Relaxed surfaces of SnAg3Mg4 (Im-3m)

Miller indices refer to the conventional cell with roughly a = 6.8 Å. A slab's termination, or an adsorbate's site, needn't be the most stable one. Unless it was free, the lattice is the bulk crystal's, which may come from another functional.

A (110) slab (9 Ag, 12 Mg and 3 Sn atoms), relaxed in r2SCAN with the first 8 atoms held:
24
Lattice="5.8467 0 0 -1.9489 5.5123 0 0 0 26.3345" pbc="T T F"
Mg 0.974 1.378 11.974
Ag 3.898 1.378 11.974
Ag 0 4.134 11.974
Mg 2.923 4.134 11.974
Sn 0 0 14.361
Mg 2.923 0 14.361
Mg -0.974 2.756 14.361
Ag 1.949 2.756 14.361
Mg 0.918 1.298 7.054
Mg 2.98 4.214 7.054
Ag 3.904 1.374 7.376
Ag -0.006 4.138 7.376
Sn 1.949 2.756 9.426
Ag 0 0 9.612
Mg 2.923 0 9.649
Mg -0.974 2.756 9.649
Ag 3.98 1.32 16.701
Ag -0.082 4.192 16.701
Mg 1.063 1.504 16.786
Mg 2.834 4.009 16.786
Ag 0 0 18.824
Mg 2.923 0 19.046
Mg -0.974 2.756 19.046
Sn 1.949 2.756 19.543

A (211) slab (12 Ag, 16 Mg and 4 Sn atoms), relaxed in r2SCAN with the first 12 atoms held:
32
Lattice="5.8467 0 0 0 9.5476 0 0 0 25.4246" pbc="T T F"
Ag 0 0 11.334
Mg 2.923 0 11.334
Sn 0 4.774 11.334
Mg 2.923 4.774 11.334
Mg 0.974 2.387 12.712
Ag 3.898 2.387 12.712
Mg 0.974 7.161 12.712
Ag 3.898 7.161 12.712
Sn 1.949 0 14.09
Mg 4.872 0 14.09
Ag 1.949 4.774 14.09
Mg 4.872 4.774 14.09
Mg 2.84 6.97 7.445
Ag 5.803 7.016 7.678
Sn 4.074 9.502 8.112
Mg 1.119 4.61 8.494
Mg 1.131 0.006 8.625
Ag 4.035 4.823 8.758
Mg 4.904 2.269 9.823
Ag 2.03 2.38 10.034
Ag 1.788 7.139 10.095
Mg 4.701 7.29 10.106
Ag 0.161 2.365 15.33
Mg 3.095 2.516 15.319
Ag 5.765 7.154 15.391
Mg 2.892 7.043 15.601
Ag 3.76 0.049 16.667
Mg 0.818 4.78 16.8
Mg 0.83 9.384 16.931
Sn 3.722 4.729 17.312
Ag 1.993 2.242 17.746
Mg 4.956 2.197 17.98

A (321) slab (18 Ag, 24 Mg and 6 Sn atoms), relaxed in r2SCAN with the first 16 atoms held:
48
Lattice="5.8467 0 0 -1.9489 14.5842 0 0 0 24.3238" pbc="T T F"
Ag 1.949 1.042 10.809
Mg 4.872 1.042 10.809
Mg 0.974 8.334 10.809
Sn 3.898 8.334 10.809
Ag 1.949 5.73 11.711
Mg 4.872 5.73 11.711
Mg 0.974 13.022 11.711
Ag 3.898 13.022 11.711
Sn 0 3.125 12.613
Mg 2.923 3.125 12.613
Mg -0.974 10.417 12.613
Ag 1.949 10.417 12.613
Mg 0.974 0.521 13.515
Ag 3.898 0.521 13.515
Ag 0 7.813 13.515
Mg 2.923 7.813 13.515
Sn 1.774 3.997 6.958
Mg 4.754 4.15 7.332
Mg 0.979 11.198 7.416
Ag 3.945 11.198 7.629
Mg -0.783 8.661 7.989
Mg 2.998 1.641 8.218
Ag 0.117 1.629 8.304
Ag 2.141 8.875 8.311
Sn 2.383 13.631 8.36
Mg 2.929 6.156 8.89
Ag 0.076 6.176 9.008
Mg -0.616 13.525 8.981
Mg 1.1 3.698 9.892
Ag 3.991 3.665 9.999
Ag -0.148 10.893 10.04
Mg 2.766 11.064 10.059
Mg 2.946 12.492 14.225
Ag 4.08 5.226 14.313
Mg 1.181 5.336 14.31
Sn 0.032 12.493 14.489
Ag 3.816 9.955 15.248
Ag 1.779 2.615 15.309
Mg 4.752 2.521 15.441
Mg 0.953 9.769 15.431
Ag 3.732 14.501 16.041
Mg 4.669 7.375 16.191
Mg 2.784 0.192 16.327
Ag 0.035 4.778 16.657
Sn 1.731 7.208 16.694
Ag 1.948 12.197 16.731
Mg 2.982 4.611 16.869
Mg -1.163 11.984 17.083

A (111) slab (18 Ag, 24 Mg and 6 Sn atoms), relaxed in r2SCAN with the first 20 atoms held:
48
Lattice="9.5476 0 0 4.7738 8.2685 0 0 0 26.0934" pbc="T T F"
Sn 4.774 2.756 11.098
Ag 9.548 2.756 11.098
Ag 7.161 6.89 11.098
Ag 11.935 6.89 11.098
Mg 0 0 12.072
Mg 4.774 0 12.072
Mg 2.387 4.134 12.072
Mg 7.161 4.134 12.072
Ag 2.387 1.378 13.047
Ag 7.161 1.378 13.047
Ag 4.774 5.512 13.047
Sn 9.548 5.512 13.047
Mg 4.774 2.756 14.021
Mg 9.548 2.756 14.021
Mg 7.161 6.89 14.021
Mg 11.935 6.89 14.021
Sn 0 0 14.996
Ag 4.774 0 14.996
Ag 2.387 4.134 14.996
Ag 7.161 4.134 14.996
Sn 9.548 5.377 7.08
Ag 4.774 5.346 7.671
Mg 4.774 2.626 8.171
Mg 7.309 6.864 8.194
Mg 11.787 6.864 8.194
Mg 9.548 2.784 8.263
Sn 4.774 8.179 8.68
Ag 7.156 4.178 9.117
Ag 11.939 4.178 9.117
Ag 9.548 8.218 9.259
Mg 2.333 1.335 10.037
Mg 7.215 1.335 10.037
Mg 9.548 5.487 10.084
Mg 4.774 5.589 10.286
Mg 2.532 1.453 15.848
Mg 7.016 1.453 15.848
Mg 4.774 5.336 16.123
Mg 9.548 5.482 16.093
Ag 7.16 6.926 16.884
Ag 11.936 6.926 16.884
Ag 9.548 2.595 17.005
Mg 7.338 4.196 17.826
Mg 11.757 4.196 17.826
Mg 9.548 8.053 17.86
Sn 4.774 2.745 17.958
Mg 4.774 8.078 17.993
Ag 2.322 1.284 18.462
Ag 7.226 1.284 18.462
